Relaxed crystal structures

SrZn2MoN4 (P4/nmm), relaxed in r2SCAN:
{"group": "P4/nmm", "origin": 2, "cell": {"a": 3.887, "c": 14.623}, "sites": [["Sr", "2c", 0.25, 0.25, 0.4055], ["Zn", "2a", 0.75, 0.25, 0], ["Zn", "2c", 0.25, 0.25, 0.1818], ["Mo", "2c", 0.25, 0.25, 0.711], ["N", "2c", 0.25, 0.25, 0.0533], ["N", "2c", 0.25, 0.25, 0.5869], ["N", "4f", 0.75, 0.25, 0.2612]]}

SrZn2MoN4 (I-42m), relaxed in r2SCAN:
{"group": "I-42m", "cell": {"a": 5.343, "c": 7.529}, "sites": [["Mo", "2a", 0, 0, 0], ["Sr", "2b", 0, 0, 0.5], ["Zn", "4d", 0, 0.5, 0.25], ["N", "8i", 0.199, 0.199, 0.1464]]}

SrZn2MoN4 (P3121), relaxed in r2SCAN:
{"group": "P3_121", "cell": {"a": 5.333, "c": 13.249}, "sites": [["Sr", "3a", 0.4221, 0, "1/3"], ["Mo", "3b", 0.2786, 0, "5/6"], ["Zn", "6c", 0.9291, 0.3414, 0.9125], ["N", "6c", 0.2336, 0.3251, 0.8296], ["N", "6c", 0.5068, 0.0417, 0.9455]]}

SrZn2MoN4 (Ama2), relaxed in r2SCAN:
{"group": "Ama2", "cell": {"a": 9.057, "b": 9.424, "c": 5.323}, "sites": [["Sr", "4a", 0, 0, 0], ["Mo", "4b", 0.25, 0.1408, 0.4445], ["Zn", "8c", 0.1114, 0.2986, 0.9493], ["N", "4b", 0.25, 0.1391, 0.7886], ["N", "4b", 0.25, 0.9509, 0.3329], ["N", "8c", 0.0844, 0.2287, 0.3047]]}

SrZn2MoN4 (I-42d), relaxed in r2SCAN:
{"group": "I-42d", "cell": {"a": 8.291, "c": 6.926}, "sites": [["Mo", "4a", 0, 0, 0], ["Sr", "4b", 0, 0, 0.5], ["Zn", "8d", 0.1959, 0.25, 0.125], ["N", "16e", 0.182, 0.0275, 0.1564]]}

SrZn2MoN4 (P212121), relaxed in r2SCAN:
{"group": "P2_12_12_1", "cell": {"a": 7.217, "b": 8.138, "c": 7.606}, "sites": [["Sr", "4a", 0.1481, 0.0174, 0.2571], ["Zn", "4a", 0.1022, 0.7079, 0.5093], ["Zn", "4a", 0.1188, 0.7395, -0.007], ["Mo", "4a", 0.1286, 0.4658, 0.7548], ["N", "4a", 0.0253, -0.0272, 0.9448], ["N", "4a", 0.0241, 0.9369, 0.5561], ["N", "4a", 0.1788, 0.6962, 0.2427], ["N", "4a", 0.2674, 0.3276, 0.2665]]}

SrZn2MoN4 (P6522), relaxed in r2SCAN:
{"group": "P6_522", "cell": {"a": 5.327, "c": 26.821}, "sites": [["Sr", "6b", 0.4664, 0.9328, 0.75], ["Mo", "6a", 0.2494, 0, 0], ["Zn", "12c", 0.8791, 0.3541, 0.0358], ["N", "12c", 0.1881, 0.3174, 0.9999], ["N", "12c", 0.4786, 0.037, 0.0555]]}

SrZn2MoN4 (Pmn21), relaxed in r2SCAN:
{"group": "Pmn2_1", "cell": {"a": 7.412, "b": 5.533, "c": 5.438}, "sites": [["Mo", "2a", 0, 0.7985, 0], ["Sr", "2a", 0.5, 0.7948, 0.9819], ["Zn", "4b", 0.2468, 0.3218, 0.994], ["N", "4b", 0.199, 0.6565, 0.8561], ["N", "2a", 0, 0.1369, 0.9547], ["N", "2a", 0.5, 0.2513, 0.8404]]}

SrZn2MoN4 (Pnma), relaxed in r2SCAN:
{"group": "Pnma", "cell": {"a": 10.999, "b": 7.456, "c": 5.396}, "sites": [["Mo", "4c", 0.3962, 0.25, 0.2795], ["Sr", "4c", 0.3784, 0.75, 0.2935], ["Zn", "8d", 0.1514, 0.4977, 0.2884], ["N", "8d", 0.3197, 0.0524, 0.1461], ["N", "4c", 0.0649, 0.25, 0.2815], ["N", "4c", 0.1178, 0.75, 0.1266]]}

SrZn2MoN4 (Pc), relaxed in r2SCAN:
{"group": "Pn", "cell": {"a": 6.768, "b": 6.042, "c": 5.515, "beta": 89.39}, "sites": [["Mo", "2a", 0, 0.8403, 0], ["Zn", "2a", 0.506, 0.8376, 1.0011], ["Sr", "2a", 0.2475, 0.3359, 0.9893], ["Zn", "2a", 0.7486, 0.3109, 1.0029], ["N", "2a", 0.2343, 0.7294, 0.8694], ["N", "2a", 0.7705, 0.6519, 0.9608], ["N", "2a", 0.9601, 0.1139, 0.8605], ["N", "2a", 0.5343, 0.1321, 0.8282]]}

SrZn2MoN4 (P41212), relaxed in r2SCAN:
{"group": "P4_12_12", "cell": {"a": 5.403, "c": 15.21}, "sites": [["Mo", "4a", 0.0412, 0.0412, 0], ["Sr", "4a", 0.5044, 0.5044, 0], ["Zn", "8b", 0.5558, 0.0303, 0.1229], ["N", "8b", 0.8998, 0.8929, 0.0969], ["N", "8b", 0.386, -0.0058, 0.0003]]}

SrZn2MoN4 (Pna21), relaxed in r2SCAN:
{"group": "Pna2_1", "cell": {"a": 12.278, "b": 6.731, "c": 5.5}, "sites": [["Mo", "4a", 0.4213, 0.2671, 0], ["Zn", "4a", 0.4223, 0.7529, 0.0014], ["Sr", "4a", 0.1717, 0.5188, 0.9899], ["Zn", "4a", 0.1581, 0.0177, 0.0007], ["N", "4a", 0.43, 0.2984, 0.3302], ["N", "4a", 0.3345, 0.0286, 0.9543], ["N", "4a", 0.3586, 0.4916, 0.8651], ["N", "4a", 0.5604, 0.2579, 0.8679]]}

SrZn2MoN4 (P213), relaxed in r2SCAN:
{"group": "P2_13", "cell": {"a": 7.687}, "sites": [["Sr", "4a", 0.018, 0.018, 0.018], ["Zn", "4a", 0.2707, 0.2707, 0.2707], ["Zn", "4a", 0.8, 0.8, 0.8], ["Mo", "4a", 0.5254, 0.5254, 0.5254], ["N", "4a", 0.6576, 0.6576, 0.6576], ["N", "12b", 0.0318, 0.8705, 0.6984]]}

BaZn2MoN4 (Pmn21), relaxed in r2SCAN:
{"group": "Pmn2_1", "cell": {"a": 7.561, "b": 5.553, "c": 5.574}, "sites": [["Mo", "2a", 0, 0.7873, 0], ["Ba", "2a", 0.5, 0.7963, 0.9935], ["Zn", "4b", 0.2457, 0.3246, 0.9973], ["N", "4b", 0.1923, 0.6491, 0.8462], ["N", "2a", 0, 0.1259, 0.9749], ["N", "2a", 0.5, 0.2739, 0.8298]]}

BaZn2MoN4 (P3121), relaxed in r2SCAN:
{"group": "P3_121", "cell": {"a": 5.426, "c": 13.51}, "sites": [["Ba", "3a", 0.4069, 0, "1/3"], ["Mo", "3b", 0.2854, 0, "5/6"], ["Zn", "6c", 0.9403, 0.3491, 0.9133], ["N", "6c", 0.2421, 0.3207, 0.832], ["N", "6c", 0.5115, 0.0491, 0.9443]]}
